Relaxed structures from a DFT study of RuH2(PF3) adsorbed on Ru/Si-terminated CsCl-type RuSi(110)

They can include metastable forms and reference structures, such as a clean host or a free molecule. Learned potentials proposed many of the starting structures, and made any amorphous part.

A slab (F3H2PRu33Si32), relaxed in rev-vdW-DF2 with the first 32 atoms held:
71
Lattice="10.1525 0 0 -3.3842 9.5719 0 0 0 25" pbc="T T F"
Ru 0.846 1.196 6
Si 3.384 1.196 6
Ru 5.922 1.196 6
Si 8.46 1.196 6
Si 0 3.59 6
Ru 2.538 3.59 6
Si 5.076 3.59 6
Ru 7.614 3.59 6
Ru -0.846 5.982 6
Si 1.692 5.982 6
Ru 4.23 5.982 6
Si 6.768 5.982 6
Si -1.692 8.375 6
Ru 0.846 8.375 6
Si 3.384 8.375 6
Ru 5.922 8.375 6
Si 0 0 8.072
Ru 2.538 0 8.072
Si 5.076 0 8.072
Ru 7.614 0 8.072
Ru -0.846 2.393 8.072
Si 1.692 2.393 8.072
Ru 4.23 2.393 8.072
Si 6.768 2.393 8.072
Si -1.692 4.786 8.072
Ru 0.846 4.786 8.072
Si 3.384 4.786 8.072
Ru 5.922 4.786 8.072
Ru -2.538 7.179 8.072
Si 0 7.179 8.072
Ru 2.538 7.179 8.072
Si 5.076 7.179 8.072
Ru 0.849 1.199 10.096
Ru 5.926 1.196 10.078
Ru 2.549 3.598 10.078
Ru 7.618 3.59 10.084
Ru -0.85 5.985 10.075
Ru 4.237 6.002 10.091
Ru 0.842 8.385 10.079
Si 3.386 1.202 10.171
Si 8.453 1.206 10.202
Si 0.007 3.59 10.168
Si 5.073 3.585 10.172
Si 1.684 5.974 10.162
Si 6.778 5.988 10.223
Si -1.679 8.376 10.205
Si 3.382 8.388 10.213
Ru 5.939 8.382 10.151
Ru 2.567 0.028 12.127
Ru -0.829 2.433 12.123
Ru 4.215 2.393 12.118
Ru 5.908 4.732 12.119
Ru 0.86 4.769 12.116
Ru 2.457 7.152 12.109
Si 5.091 0.011 12.227
Si 0.08 0.143 12.233
Ru 7.549 0.07 12.174
Si -1.681 4.793 12.218
Ru -2.423 7.12 12.207
Si 1.71 2.417 12.31
Si 6.759 2.368 12.257
Si 3.341 4.726 12.325
Si 4.845 6.92 12.317
Si -0.026 7.159 12.268
Ru 5.885 8.148 13.843
H 7.419 7.256 14.009
H 4.685 9.399 13.968
P 4.904 7.516 15.7
F 3.337 7.654 15.854
F 5.02 6.005 16.145
F 5.307 8.192 17.069

A slab (F3H2PRu33Si32), relaxed in rev-vdW-DF2 with the first 32 atoms held:
71
Lattice="10.1525 0 0 -3.3842 9.5719 0 0 0 25" pbc="T T F"
Ru 0.846 1.196 6
Si 3.384 1.196 6
Ru 5.922 1.196 6
Si 8.46 1.196 6
Si 0 3.59 6
Ru 2.538 3.59 6
Si 5.076 3.59 6
Ru 7.614 3.59 6
Ru -0.846 5.982 6
Si 1.692 5.982 6
Ru 4.23 5.982 6
Si 6.768 5.982 6
Si -1.692 8.375 6
Ru 0.846 8.375 6
Si 3.384 8.375 6
Ru 5.922 8.375 6
Si 0 0 8.072
Ru 2.538 0 8.072
Si 5.076 0 8.072
Ru 7.614 0 8.072
Ru -0.846 2.393 8.072
Si 1.692 2.393 8.072
Ru 4.23 2.393 8.072
Si 6.768 2.393 8.072
Si -1.692 4.786 8.072
Ru 0.846 4.786 8.072
Si 3.384 4.786 8.072
Ru 5.922 4.786 8.072
Ru -2.538 7.179 8.072
Si 0 7.179 8.072
Ru 2.538 7.179 8.072
Si 5.076 7.179 8.072
Ru 0.849 1.196 10.085
Ru 5.933 1.205 10.077
Ru 2.534 3.592 10.075
Ru 7.622 3.61 10.09
Ru -0.829 5.989 10.15
Ru 4.226 5.992 10.078
Ru 0.848 8.378 10.095
Ru 5.925 8.374 10.078
Si 3.391 1.197 10.168
Si 8.457 1.192 10.172
Si 0.009 3.594 10.223
Si 5.069 3.58 10.162
Si 1.705 5.983 10.204
Si 6.765 5.994 10.212
Si -1.699 8.386 10.201
Si 3.385 8.381 10.171
Ru 2.556 0.04 12.123
Ru 9.292 2.339 12.12
Ru 4.244 2.375 12.115
Ru 5.839 4.758 12.11
Ru 2.566 7.206 12.127
Ru 4.216 9.571 12.117
Si 1.703 2.399 12.219
Ru 0.961 4.727 12.207
Si 5.091 7.188 12.227
Ru 7.548 7.248 12.171
Si 0.079 7.322 12.235
Si 5.095 0.025 12.31
Si 6.725 2.332 12.326
Si 8.228 4.527 12.318
Si 3.358 4.765 12.267
Si 6.759 9.546 12.255
Ru -0.879 5.756 13.841
H 0.657 4.861 14.008
H -2.074 7.009 13.962
P 8.284 5.164 15.709
F 6.718 5.317 15.86
F 8.388 3.661 16.183
F -1.46 5.864 17.064

A slab (F3H2PRu33Si32), relaxed in rev-vdW-DF2 with the first 32 atoms held:
71
Lattice="10.1525 0 0 -3.3842 9.5719 0 0 0 25" pbc="T T F"
Ru 0.846 1.196 6
Si 3.384 1.196 6
Ru 5.922 1.196 6
Si 8.46 1.196 6
Si 0 3.59 6
Ru 2.538 3.59 6
Si 5.076 3.59 6
Ru 7.614 3.59 6
Ru -0.846 5.982 6
Si 1.692 5.982 6
Ru 4.23 5.982 6
Si 6.768 5.982 6
Si -1.692 8.375 6
Ru 0.846 8.375 6
Si 3.384 8.375 6
Ru 5.922 8.375 6
Si 0 0 8.072
Ru 2.538 0 8.072
Si 5.076 0 8.072
Ru 7.614 0 8.072
Ru -0.846 2.393 8.072
Si 1.692 2.393 8.072
Ru 4.23 2.393 8.072
Si 6.768 2.393 8.072
Si -1.692 4.786 8.072
Ru 0.846 4.786 8.072
Si 3.384 4.786 8.072
Ru 5.922 4.786 8.072
Ru -2.538 7.179 8.072
Si 0 7.179 8.072
Ru 2.538 7.179 8.072
Si 5.076 7.179 8.072
Ru 0.841 1.183 10.078
Ru 5.912 1.197 10.079
Ru 2.536 3.586 10.096
Ru 7.611 3.592 10.075
Ru -0.845 5.979 10.084
Ru 0.848 8.372 10.079
Ru 5.906 8.362 10.091
Si 3.38 1.193 10.171
Si 8.466 1.207 10.162
Si 0.002 3.583 10.168
Si 5.081 3.577 10.205
Si 1.68 5.986 10.202
Ru 4.229 5.965 10.151
Si 6.767 5.972 10.222
Si -1.689 8.38 10.172
Si 3.371 8.373 10.213
Ru 2.534 0.014 12.118
Ru 7.613 0.086 12.11
Ru -0.825 2.386 12.116
Ru 4.214 2.357 12.127
Ru 0.814 4.757 12.123
Ru -2.492 7.21 12.119
Si 3.276 4.662 12.233
Ru 6.016 4.698 12.206
Si 8.458 4.774 12.218
Ru 2.45 7.218 12.175
Si 1.687 9.554 12.227
Si 0.042 0.06 12.325
Si 1.675 2.368 12.31
Si 6.778 2.424 12.267
Si 0.02 7.196 12.257
Si 5.244 7.483 12.317
Ru 4.431 6.095 13.843
H 5.782 4.945 14.009
H 2.853 6.812 13.969
P 4.712 7.231 15.699
F 4.068 8.666 15.853
F 6.179 7.618 16.139
F 4.21 6.63 17.07

A slab (F3H2PRu33Si32), relaxed in rev-vdW-DF2 with the first 32 atoms held:
71
Lattice="10.1525 0 0 -3.3842 9.5719 0 0 0 25" pbc="T T F"
Ru 0.846 1.196 6
Si 3.384 1.196 6
Ru 5.922 1.196 6
Si 8.46 1.196 6
Si 0 3.59 6
Ru 2.538 3.59 6
Si 5.076 3.59 6
Ru 7.614 3.59 6
Ru -0.846 5.982 6
Si 1.692 5.982 6
Ru 4.23 5.982 6
Si 6.768 5.982 6
Si -1.692 8.375 6
Ru 0.846 8.375 6
Si 3.384 8.375 6
Ru 5.922 8.375 6
Si 0 0 8.072
Ru 2.538 0 8.072
Si 5.076 0 8.072
Ru 7.614 0 8.072
Ru -0.846 2.393 8.072
Si 1.692 2.393 8.072
Ru 4.23 2.393 8.072
Si 6.768 2.393 8.072
Si -1.692 4.786 8.072
Ru 0.846 4.786 8.072
Si 3.384 4.786 8.072
Ru 5.922 4.786 8.072
Ru -2.538 7.179 8.072
Si 0 7.179 8.072
Ru 2.538 7.179 8.072
Si 5.076 7.179 8.072
Ru 0.848 1.2 10.096
Ru 5.926 1.194 10.075
Ru 2.543 3.602 10.078
Ru 7.625 3.589 10.079
Ru -0.848 5.986 10.079
Ru 4.247 5.996 10.091
Ru 0.845 8.379 10.084
Si 3.382 1.203 10.168
Si 8.456 1.209 10.205
Si 0.005 3.593 10.171
Si 5.071 3.579 10.162
Si 1.689 5.978 10.172
Si 6.781 5.984 10.213
Si -1.68 8.371 10.202
Si 3.386 8.386 10.222
Ru 5.924 8.393 10.151
Ru 2.57 0.029 12.123
Ru -0.83 2.429 12.127
Ru 4.21 2.4 12.116
Ru 5.924 4.7 12.109
Ru 0.851 4.772 12.118
Ru 2.492 7.148 12.119
Si 5.079 0.013 12.218
Si 0.108 0.124 12.233
Ru 7.521 0.088 12.206
Si -1.687 4.804 12.227
Ru -2.45 7.141 12.174
Si 1.709 2.418 12.31
Si 6.758 2.362 12.268
Si 3.342 4.726 12.325
Si 4.909 6.876 12.317
Si -0.02 7.161 12.257
Ru 5.721 8.263 13.843
H 7.3 7.547 13.969
H 4.37 9.414 14.009
P 5.443 7.127 15.699
F 6.08 5.688 15.848
F 3.976 6.746 16.144
F 5.953 7.724 17.068

A slab (F3H2PRu33Si32), relaxed in rev-vdW-DF2 with the first 32 atoms held:
71
Lattice="10.1525 0 0 -3.3842 9.5719 0 0 0 25" pbc="T T F"
Ru 0.846 1.196 6
Si 3.384 1.196 6
Ru 5.922 1.196 6
Si 8.46 1.196 6
Si 0 3.59 6
Ru 2.538 3.59 6
Si 5.076 3.59 6
Ru 7.614 3.59 6
Ru -0.846 5.982 6
Si 1.692 5.982 6
Ru 4.23 5.982 6
Si 6.768 5.982 6
Si -1.692 8.375 6
Ru 0.846 8.375 6
Si 3.384 8.375 6
Ru 5.922 8.375 6
Si 0 0 8.072
Ru 2.538 0 8.072
Si 5.076 0 8.072
Ru 7.614 0 8.072
Ru -0.846 2.393 8.072
Si 1.692 2.393 8.072
Ru 4.23 2.393 8.072
Si 6.768 2.393 8.072
Si -1.692 4.786 8.072
Ru 0.846 4.786 8.072
Si 3.384 4.786 8.072
Ru 5.922 4.786 8.072
Ru -2.538 7.179 8.072
Si 0 7.179 8.072
Ru 2.538 7.179 8.072
Si 5.076 7.179 8.072
Ru 0.85 1.194 10.077
Ru 5.916 1.196 10.083
Ru 2.538 3.6 10.095
Ru 7.621 3.584 10.062
Ru -0.848 5.988 10.083
Ru 0.842 8.378 10.074
Ru 5.913 8.372 10.095
Si 3.379 1.198 10.173
Si 8.467 1.2 10.164
Si -0.002 3.582 10.164
Si 5.082 3.585 10.21
Si 1.693 5.993 10.206
Ru 4.244 5.973 10.154
Si 6.775 5.979 10.21
Si -1.695 8.381 10.173
Si 3.375 8.372 10.205
Ru 2.529 0.007 12.118
Ru 7.62 0.062 12.116
Ru -0.825 2.377 12.117
Ru 4.207 2.363 12.126
Ru 0.788 4.76 12.116
Ru -2.518 7.212 12.126
Si 6.777 2.404 12.24
Ru 6.047 4.7 12.176
Si 8.454 4.774 12.241
Si 0.009 7.188 12.228
Ru 2.47 7.227 12.151
Si 1.688 9.561 12.229
Si 0.022 0.033 12.309
Si 1.667 2.36 12.309
Si 3.221 4.632 12.308
Si 5.165 7.38 12.308
H 5.752 4.912 13.942
Ru 4.324 5.906 13.892
P 2.861 6.914 15.23
F 1.33 6.495 15.286
F 2.66 8.491 15.263
H 4.819 5.526 15.385
F 3.126 6.761 16.784
